Relaxed surfaces of MnSnO3 (R-3)

Miller indices refer to the conventional cell with roughly a = 5.4 Å, c = 14.5 Å. A slab's termination, or an adsorbate's site, needn't be the most stable one. Unless it was free, the lattice is the bulk crystal's, which may come from another functional.

A (0001) slab with H2O added as an adsorbate (H2Mn4O13Sn4), relaxed in r2SCAN+U with the first 6 atoms held:
23
Lattice="5.3768 0 0 -2.6884 4.6564 0 0 0 23.0874" pbc="T T F"
Mn 5.374 0.002 6.351
O 1.94 0.057 6.719
O 4.356 1.659 6.717
O 1.763 2.949 6.719
Sn -0.002 3.108 7.704
Sn 2.687 1.555 7.965
O 0.896 1.722 8.999
O -1.65 3.02 9.005
O 0.75 4.579 9
Mn 5.374 0.003 9.859
Mn 0.002 3.086 10.726
O 1.645 0.08 11.58
O 4.495 1.353 11.572
O 1.938 3.14 11.579
Sn 2.701 1.521 12.615
Sn 2.693 4.618 12.866
O 3.621 0.11 13.829
O 3.448 3.007 13.839
O 1.029 1.378 13.958
Mn -0.003 3.071 14.432
H 1.588 0.438 15.385
O -0.703 4.474 16.054
H 2.767 0.298 16.347

A (0001) slab with NH3 added as an adsorbate (H3Mn4NO12Sn4), relaxed in r2SCAN+U with the first 6 atoms held:
24
Lattice="5.3768 0 0 -2.6884 4.6564 0 0 0 23.0874" pbc="T T F"
Mn 5.374 0.002 6.351
O 1.94 0.057 6.719
O 4.356 1.659 6.717
O 1.763 2.949 6.719
Sn -0.002 3.108 7.704
Sn 2.687 1.555 7.965
O 0.896 1.723 8.999
O -1.652 3.023 9.004
O 0.746 4.58 9.002
Mn 5.37 0.008 9.859
Mn -0.015 3.109 10.72
O 1.628 0.102 11.579
O 4.47 1.384 11.573
O 1.922 3.176 11.575
Sn 2.677 1.553 12.611
Sn 2.671 4.653 12.865
O 3.6 0.153 13.842
O 1.005 1.425 13.929
O 3.414 3.044 13.85
Mn -0.018 3.1 14.408
H 1.642 0.43 15.492
N -0.691 4.373 16.149
H 2.693 0.17 16.729
H -1.464 4.084 16.736

A (0001) slab with NH3 added as an adsorbate (H3Mn4NO12Sn4), relaxed in r2SCAN+U with the first 6 atoms held:
24
Lattice="5.3768 0 0 -2.6884 4.6564 0 0 0 23.0874" pbc="T T F"
Mn 5.374 0.002 6.351
O 1.94 0.057 6.719
O 4.356 1.659 6.717
O 1.763 2.949 6.719
Sn -0.002 3.108 7.704
Sn 2.687 1.555 7.965
O 0.896 1.722 9
O -1.65 3.021 9.004
O 0.751 4.579 9
Mn -0.001 0.002 9.862
Mn 0.003 3.089 10.724
O 1.648 0.078 11.58
O 4.493 1.359 11.576
O 1.939 3.148 11.582
Sn 2.699 1.525 12.618
Sn 2.694 4.624 12.869
O 3.623 0.124 13.845
O 1.034 1.385 13.937
O 3.439 3.016 13.853
Mn 0.011 3.062 14.398
H 1.695 0.368 15.547
N -0.637 4.288 16.176
H 2.757 0.055 16.766
H -1.406 3.975 16.754
